Relaxed structures from a DFT study of Ti on Ge's site in GeO2 (P42/mnm)

They can include metastable forms and reference structures, such as a clean host or a free molecule. Learned potentials proposed many of the starting structures, and made any amorphous part.

The perfect supercell (48 Ge and 96 O atoms), relaxed in r2SCAN:
144
Lattice="0 8.8233 8.6103 8.8233 0 -8.6103 0 8.8233 -8.6103" pbc="T T T"
O 7.473 7.473 -14.351
O 7.968 5.267 -12.915
Ge 6.617 6.617 -12.915
O 5.267 7.968 -12.915
O 7.968 9.679 -12.915
O 7.473 7.473 -11.48
Ge 4.412 8.823 -11.48
O 5.762 10.174 -11.48
O 7.473 11.885 -11.48
O 7.968 5.267 -10.045
Ge 6.617 6.617 -10.045
O 5.267 7.968 -10.045
O 3.556 9.679 -10.045
O 7.968 9.679 -10.045
Ge 6.617 11.029 -10.045
O 5.267 12.379 -10.045
O 7.968 14.091 -10.045
O 7.473 3.061 -8.61
Ge 4.412 4.412 -8.61
O 5.762 5.762 -8.61
O 3.061 7.473 -8.61
O 7.473 7.473 -8.61
Ge 4.412 8.823 -8.61
O 5.762 10.174 -8.61
O 7.473 11.885 -8.61
O 7.968 0.856 -7.175
Ge 6.617 2.206 -7.175
O 5.267 3.556 -7.175
O 3.556 5.267 -7.175
O 7.968 5.267 -7.175
Ge 2.206 6.617 -7.175
Ge 6.617 6.617 -7.175
O 0.856 7.968 -7.175
O 5.267 7.968 -7.175
O 3.556 9.679 -7.175
O 7.968 9.679 -7.175
Ge 2.206 11.029 -7.175
Ge 6.617 11.029 -7.175
O 5.267 12.379 -7.175
O 7.968 14.091 -7.175
Ge 6.617 15.441 -7.175
O 5.762 1.35 -5.74
O 3.061 3.061 -5.74
O 7.473 3.061 -5.74
Ge 4.412 4.412 -5.74
O 1.35 5.762 -5.74
O 5.762 5.762 -5.74
O 3.061 7.473 -5.74
O 7.473 7.473 -5.74
Ge 0 8.823 -5.74
Ge 4.412 8.823 -5.74
O 1.35 10.174 -5.74
O 5.762 10.174 -5.74
O 3.061 11.885 -5.74
O 7.473 11.885 -5.74
Ge 4.412 13.235 -5.74
O 5.762 14.585 -5.74
O 3.556 0.856 -4.305
Ge 2.206 2.206 -4.305
Ge 6.617 2.206 -4.305
O 0.856 3.556 -4.305
O 5.267 3.556 -4.305
O 3.556 5.267 -4.305
O 7.968 5.267 -4.305
Ge 2.206 6.617 -4.305
Ge 6.617 6.617 -4.305
O 0.856 7.968 -4.305
O 5.267 7.968 -4.305
O 3.556 9.679 -4.305
O 7.968 9.679 -4.305
Ge 2.206 11.029 -4.305
Ge 6.617 11.029 -4.305
O 0.856 12.379 -4.305
O 5.267 12.379 -4.305
O 3.556 14.09 -4.305
O 3.061 3.061 -2.87
Ge 0 4.412 -2.87
Ge 4.412 4.412 -2.87
O 1.35 5.762 -2.87
O 5.762 5.762 -2.87
O 3.061 7.473 -2.87
O 7.473 7.473 -2.87
Ge 0 8.823 -2.87
Ge 4.412 8.823 -2.87
O 1.35 10.174 -2.87
O 5.762 10.174 -2.87
O 3.061 11.885 -2.87
O 7.473 11.885 -2.87
Ge 0 13.235 -2.87
Ge 4.412 13.235 -2.87
O 1.35 14.585 -2.87
O 5.762 14.585 -2.87
O 3.061 16.296 -2.87
Ge 2.206 2.206 -1.435
O 0.856 3.556 -1.435
O 3.556 5.267 -1.435
Ge 2.206 6.617 -1.435
Ge 6.617 6.617 -1.435
O 0.856 7.968 -1.435
O 5.267 7.968 -1.435
O 3.556 9.679 -1.435
O 7.968 9.679 -1.435
Ge 2.206 11.029 -1.435
Ge 6.617 11.029 -1.435
O 0.856 12.379 -1.435
O 5.267 12.379 -1.435
O 3.556 14.09 -1.435
Ge 2.206 15.441 -1.435
O 0.856 16.791 -1.435
Ge 0 0 0
O 1.35 1.35 0
O 3.061 3.061 0
Ge 0 4.412 0
Ge 4.412 4.412 0
O 1.35 5.762 0
O 5.762 5.762 0
O 3.061 7.473 0
O 7.473 7.473 0
Ge 0 8.823 0
Ge 4.412 8.823 0
O 1.35 10.174 0
O 5.762 10.174 0
O 3.061 11.885 0
Ge 0 13.235 0
O 1.35 14.585 0
O 0.856 3.556 1.435
O 3.556 5.267 1.435
Ge 2.206 6.617 1.435
O 0.856 7.968 1.435
O 5.267 7.968 1.435
O 3.556 9.679 1.435
Ge 2.206 11.029 1.435
O 0.856 12.379 1.435
Ge 0 4.412 2.87
O 1.35 5.762 2.87
O 3.061 7.473 2.87
Ge 0 8.823 2.87
Ge 4.412 8.823 2.87
O 1.35 10.174 2.87
Ge 0 13.235 2.87
Ge 2.206 6.617 4.305
O 0.856 7.968 4.305
Ge 0 8.823 5.74
O 1.35 10.174 5.74

The perfect supercell (28 Ge and 56 O atoms), relaxed in HSE06:
84
Lattice="-4.4116 0 8.6103 -8.8233 -4.4116 0 4.4116 -8.8233 -2.8701" pbc="T T T"
O -5.26 -12.377 -1.435
Ge -2.206 -11.029 -1.435
O -3.563 -9.682 -1.435
O 0.848 -9.682 -1.435
O -0.848 -7.965 -1.435
Ge -2.206 -6.617 -1.435
Ge 2.206 -6.617 -1.435
O 0.848 -5.27 -1.435
O -5.769 -10.171 0
O -1.358 -10.171 0
Ge -4.412 -8.823 0
Ge 0 -8.823 0
O -7.466 -7.476 0
O -3.054 -7.476 0
O 1.358 -7.476 0
O -5.769 -5.759 0
O -1.358 -5.759 0
Ge -4.412 -4.412 0
Ge 0 -4.412 0
O -3.054 -3.064 0
O -1.358 -1.348 0
Ge 0 0 0
O -5.26 -12.377 1.435
Ge -6.617 -11.029 1.435
O -3.563 -9.682 1.435
O -5.26 -7.965 1.435
O -0.848 -7.965 1.435
Ge -6.617 -6.617 1.435
Ge -2.206 -6.617 1.435
O -7.975 -5.27 1.435
O -3.563 -5.27 1.435
O 0.848 -5.27 1.435
O -5.26 -3.553 1.435
O -0.848 -3.553 1.435
Ge -2.206 -2.206 1.435
O -7.466 -11.887 2.87
O -5.769 -10.171 2.87
O -1.358 -10.171 2.87
Ge -4.412 -8.823 2.87
Ge 0 -8.823 2.87
O -7.466 -7.476 2.87
O -3.054 -7.476 2.87
O -5.769 -5.759 2.87
O -1.358 -5.759 2.87
Ge -8.823 -4.412 2.87
Ge -4.412 -4.412 2.87
Ge 0 -4.412 2.87
O -7.466 -3.064 2.87
O -3.054 -3.064 2.87
O -1.358 -1.348 2.87
Ge -6.617 -11.029 4.305
O -7.975 -9.682 4.305
O -3.563 -9.682 4.305
O -9.671 -7.965 4.305
O -5.26 -7.965 4.305
O -0.848 -7.965 4.305
Ge -6.617 -6.617 4.305
Ge -2.206 -6.617 4.305
O -7.975 -5.27 4.305
O -3.563 -5.27 4.305
O -5.26 -3.553 4.305
Ge -6.617 -2.206 4.305
Ge -2.206 -2.206 4.305
O -3.563 -0.858 4.305
O -7.466 -11.887 5.74
O -5.769 -10.171 5.74
Ge -8.823 -8.823 5.74
Ge -4.412 -8.823 5.74
O -7.466 -7.476 5.74
O -3.054 -7.476 5.74
O -10.181 -5.759 5.74
O -5.769 -5.759 5.74
O -1.358 -5.759 5.74
Ge -8.823 -4.412 5.74
Ge -4.412 -4.412 5.74
O -7.466 -3.064 5.74
O -3.054 -3.064 5.74
O -9.671 -7.965 7.175
Ge -11.029 -6.617 7.175
O -7.975 -5.27 7.175
O -9.671 -3.553 7.175
O -5.26 -3.553 7.175
Ge -6.617 -2.206 7.175
O -3.563 -0.858 7.175

The perfect supercell (120 Ge and 240 O atoms), relaxed in HSE06:
360
Lattice="-13.2349 -4.4116 8.6103 -4.4116 13.2349 8.6103 -4.4116 13.2349 -8.6103" pbc="T T T"
O -5.265 14.089 -7.175
O -5.764 11.883 -5.74
Ge -4.412 13.235 -5.74
O -5.764 16.295 -5.74
Ge -2.206 6.617 -4.305
O -3.558 7.97 -4.305
O -5.265 9.677 -4.305
Ge -6.617 11.029 -4.305
O -7.97 12.381 -4.305
O -5.265 14.089 -4.305
Ge -6.617 15.441 -4.305
O -7.97 16.793 -4.305
O -3.06 5.764 -2.87
O -5.764 7.471 -2.87
Ge -8.823 8.823 -2.87
Ge -4.412 8.823 -2.87
O -11.883 10.175 -2.87
O -7.471 10.175 -2.87
O -10.175 11.883 -2.87
O -5.764 11.883 -2.87
Ge -8.823 13.235 -2.87
Ge -4.412 13.235 -2.87
O -7.471 14.587 -2.87
O -10.175 16.295 -2.87
O -5.764 16.295 -2.87
Ge -8.823 17.647 -2.87
O -7.471 18.999 -2.87
O -5.265 5.265 -1.435
Ge -6.617 6.617 -1.435
Ge -2.206 6.617 -1.435
O -7.97 7.97 -1.435
O -3.558 7.97 -1.435
O -14.089 9.677 -1.435
O -9.677 9.677 -1.435
O -5.265 9.677 -1.435
Ge -11.029 11.029 -1.435
Ge -6.617 11.029 -1.435
O -12.381 12.381 -1.435
O -7.97 12.381 -1.435
O -9.677 14.089 -1.435
O -5.265 14.089 -1.435
Ge -11.029 15.441 -1.435
Ge -6.617 15.441 -1.435
O -7.97 16.793 -1.435
O -9.677 18.5 -1.435
Ge -6.617 19.852 -1.435
O -7.97 21.204 -1.435
Ge 0 0 0
O -5.764 3.06 0
O -1.352 3.06 0
Ge -8.823 4.412 0
Ge -4.412 4.412 0
O -7.471 5.764 0
O -3.06 5.764 0
O -14.587 7.471 0
O -10.175 7.471 0
O -5.764 7.471 0
Ge -13.235 8.823 0
Ge -8.823 8.823 0
Ge -4.412 8.823 0
O -16.295 10.175 0
O -11.883 10.175 0
O -7.471 10.175 0
O -14.587 11.883 0
O -10.175 11.883 0
O -5.764 11.883 0
Ge -13.235 13.235 0
Ge -8.823 13.235 0
Ge -4.412 13.235 0
O -11.883 14.587 0
O -7.471 14.587 0
O -10.175 16.295 0
O -5.764 16.295 0
Ge -8.823 17.647 0
O -11.883 18.999 0
O -7.471 18.999 0
O -10.175 20.706 0
Ge -8.823 22.058 0
O -5.265 0.854 1.435
Ge -6.617 2.206 1.435
Ge -2.206 2.206 1.435
O -7.97 3.558 1.435
O -3.558 3.558 1.435
O -14.089 5.265 1.435
O -9.677 5.265 1.435
O -5.265 5.265 1.435
Ge -15.441 6.617 1.435
Ge -11.029 6.617 1.435
Ge -6.617 6.617 1.435
Ge -2.206 6.617 1.435
O -16.793 7.97 1.435
O -12.381 7.97 1.435
O -7.97 7.97 1.435
O -3.558 7.97 1.435
O -14.089 9.677 1.435
O -9.677 9.677 1.435
O -5.265 9.677 1.435
Ge -15.441 11.029 1.435
Ge -11.029 11.029 1.435
Ge -6.617 11.029 1.435
O -16.793 12.381 1.435
O -12.381 12.381 1.435
O -7.97 12.381 1.435
O -14.089 14.089 1.435
O -9.677 14.089 1.435
O -5.265 14.089 1.435
Ge -15.441 15.441 1.435
Ge -11.029 15.441 1.435
Ge -6.617 15.441 1.435
O -12.381 16.793 1.435
O -7.97 16.793 1.435
O -14.089 18.5 1.435
O -9.677 18.5 1.435
Ge -11.029 19.852 1.435
Ge -6.617 19.852 1.435
O -12.381 21.204 1.435
O -7.97 21.204 1.435
O -9.677 22.912 1.435
Ge -11.029 24.264 1.435
Ge -4.412 0 2.87
O -7.471 1.352 2.87
O -3.06 1.352 2.87
O -10.175 3.06 2.87
O -5.764 3.06 2.87
Ge -13.235 4.412 2.87
Ge -8.823 4.412 2.87
Ge -4.412 4.412 2.87
O -16.295 5.764 2.87
O -11.883 5.764 2.87
O -7.471 5.764 2.87
O -3.06 5.764 2.87
O -14.587 7.471 2.87
O -10.175 7.471 2.87
O -5.764 7.471 2.87
Ge -13.235 8.823 2.87
Ge -8.823 8.823 2.87
Ge -4.412 8.823 2.87
O -16.295 10.175 2.87
O -11.883 10.175 2.87
O -7.471 10.175 2.87
O -14.587 11.883 2.87
O -10.175 11.883 2.87
O -5.764 11.883 2.87
Ge -17.647 13.235 2.87
Ge -13.235 13.235 2.87
Ge -8.823 13.235 2.87
Ge -4.412 13.235 2.87
O -16.295 14.587 2.87
O -11.883 14.587 2.87
O -7.471 14.587 2.87
O -14.587 16.295 2.87
O -10.175 16.295 2.87
O -5.764 16.295 2.87
Ge -13.235 17.647 2.87
Ge -8.823 17.647 2.87
O -11.883 18.999 2.87
O -7.471 18.999 2.87
O -14.587 20.706 2.87
O -10.175 20.706 2.87
Ge -13.235 22.058 2.87
Ge -8.823 22.058 2.87
O -11.883 23.41 2.87
Ge -6.617 -2.206 4.305
O -7.97 -0.854 4.305
O -9.677 0.854 4.305
O -5.265 0.854 4.305
Ge -11.029 2.206 4.305
Ge -6.617 2.206 4.305
O -12.381 3.558 4.305
O -7.97 3.558 4.305
O -14.089 5.265 4.305
O -9.677 5.265 4.305
O -5.265 5.265 4.305
Ge -15.441 6.617 4.305
Ge -11.029 6.617 4.305
Ge -6.617 6.617 4.305
Ge -2.206 6.617 4.305
O -16.793 7.97 4.305
O -12.381 7.97 4.305
O -7.97 7.97 4.305
O -3.558 7.97 4.305
O -14.089 9.677 4.305
O -9.677 9.677 4.305
O -5.265 9.677 4.305
Ge -15.441 11.029 4.305
Ge -11.029 11.029 4.305
Ge -6.617 11.029 4.305
O -16.793 12.381 4.305
O -12.381 12.381 4.305
O -7.97 12.381 4.305
O -18.5 14.089 4.305
O -14.089 14.089 4.305
O -9.677 14.089 4.305
O -5.265 14.089 4.305
Ge -15.441 15.441 4.305
Ge -11.029 15.441 4.305
Ge -6.617 15.441 4.305
O -16.793 16.793 4.305
O -12.381 16.793 4.305
O -7.97 16.793 4.305
O -14.089 18.5 4.305
O -9.677 18.5 4.305
Ge -15.441 19.852 4.305
Ge -11.029 19.852 4.305
O -16.793 21.204 4.305
O -12.381 21.204 4.305
O -14.089 22.912 4.305
O -10.175 -1.352 5.74
Ge -13.235 0 5.74
Ge -8.823 0 5.74
O -11.883 1.352 5.74
O -7.471 1.352 5.74
O -14.587 3.06 5.74
O -10.175 3.06 5.74
Ge -13.235 4.412 5.74
Ge -8.823 4.412 5.74
O -16.295 5.764 5.74
O -11.883 5.764 5.74
O -7.471 5.764 5.74
O -14.587 7.471 5.74
O -10.175 7.471 5.74
O -5.764 7.471 5.74
Ge -13.235 8.823 5.74
Ge -8.823 8.823 5.74
Ge -4.412 8.823 5.74
O -16.295 10.175 5.74
O -11.883 10.175 5.74
O -7.471 10.175 5.74
O -14.587 11.883 5.74
O -10.175 11.883 5.74
O -5.764 11.883 5.74
Ge -17.647 13.235 5.74
Ge -13.235 13.235 5.74
Ge -8.823 13.235 5.74
Ge -4.412 13.235 5.74
O -16.295 14.587 5.74
O -11.883 14.587 5.74
O -7.471 14.587 5.74
O -18.999 16.295 5.74
O -14.587 16.295 5.74
O -10.175 16.295 5.74
O -5.764 16.295 5.74
Ge -17.647 17.647 5.74
Ge -13.235 17.647 5.74
Ge -8.823 17.647 5.74
O -16.295 18.999 5.74
O -11.883 18.999 5.74
O -18.999 20.706 5.74
O -14.587 20.706 5.74
Ge -17.647 22.058 5.74
Ge -11.029 -2.206 7.175
O -12.381 -0.854 7.175
O -14.089 0.854 7.175
O -9.677 0.854 7.175
Ge -11.029 2.206 7.175
O -12.381 3.558 7.175
O -7.97 3.558 7.175
O -14.089 5.265 7.175
O -9.677 5.265 7.175
Ge -15.441 6.617 7.175
Ge -11.029 6.617 7.175
Ge -6.617 6.617 7.175
O -16.793 7.97 7.175
O -12.381 7.97 7.175
O -7.97 7.97 7.175
O -14.089 9.677 7.175
O -9.677 9.677 7.175
O -5.265 9.677 7.175
Ge -15.441 11.029 7.175
Ge -11.029 11.029 7.175
Ge -6.617 11.029 7.175
O -16.793 12.381 7.175
O -12.381 12.381 7.175
O -7.97 12.381 7.175
O -18.5 14.089 7.175
O -14.089 14.089 7.175
O -9.677 14.089 7.175
O -5.265 14.089 7.175
Ge -15.441 15.441 7.175
Ge -11.029 15.441 7.175
Ge -6.617 15.441 7.175
O -16.793 16.793 7.175
O -12.381 16.793 7.175
O -7.97 16.793 7.175
O -18.5 18.5 7.175
O -14.089 18.5 7.175
Ge -19.852 19.852 7.175
Ge -15.441 19.852 7.175
O -16.793 21.204 7.175
Ge -13.235 0 8.61
O -11.883 1.352 8.61
O -14.587 3.06 8.61
O -10.175 3.06 8.61
Ge -13.235 4.412 8.61
Ge -8.823 4.412 8.61
O -16.295 5.764 8.61
O -11.883 5.764 8.61
O -14.587 7.471 8.61
O -10.175 7.471 8.61
Ge -13.235 8.823 8.61
Ge -8.823 8.823 8.61
O -16.295 10.175 8.61
O -11.883 10.175 8.61
O -7.471 10.175 8.61
O -14.587 11.883 8.61
O -10.175 11.883 8.61
O -5.764 11.883 8.61
Ge -17.647 13.235 8.61
Ge -13.235 13.235 8.61
Ge -8.823 13.235 8.61
O -16.295 14.587 8.61
O -11.883 14.587 8.61
O -7.471 14.587 8.61
O -18.999 16.295 8.61
O -14.587 16.295 8.61
Ge -17.647 17.647 8.61
O -20.706 18.999 8.61
O -16.295 18.999 8.61
O -14.089 0.854 10.045
O -12.381 3.558 10.045
O -14.089 5.265 10.045
Ge -15.441 6.617 10.045
Ge -11.029 6.617 10.045
O -16.793 7.97 10.045
O -12.381 7.97 10.045
O -14.089 9.677 10.045
O -9.677 9.677 10.045
Ge -15.441 11.029 10.045
Ge -11.029 11.029 10.045
O -16.793 12.381 10.045
O -12.381 12.381 10.045
O -7.97 12.381 10.045
O -18.5 14.089 10.045
O -14.089 14.089 10.045
Ge -15.441 15.441 10.045
O -16.793 16.793 10.045
O -14.587 3.06 11.48
Ge -13.235 4.412 11.48
O -16.295 5.764 11.48
O -11.883 5.764 11.48
O -14.587 7.471 11.48
Ge -13.235 8.823 11.48
O -16.295 10.175 11.48
O -11.883 10.175 11.48
O -14.587 11.883 11.48
O -10.175 11.883 11.48
Ge -17.647 13.235 11.48
Ge -13.235 13.235 11.48
O -16.295 14.587 11.48
O -18.999 16.295 11.48
O -14.089 5.265 12.915
Ge -15.441 6.617 12.915
O -16.793 7.97 12.915
O -14.089 9.677 12.915
Ge -15.441 11.029 12.915
O -16.793 12.381 12.915
O -18.5 14.089 12.915
O -16.295 5.764 14.351
O -16.295 10.175 14.351
O -16.793 7.97 15.786
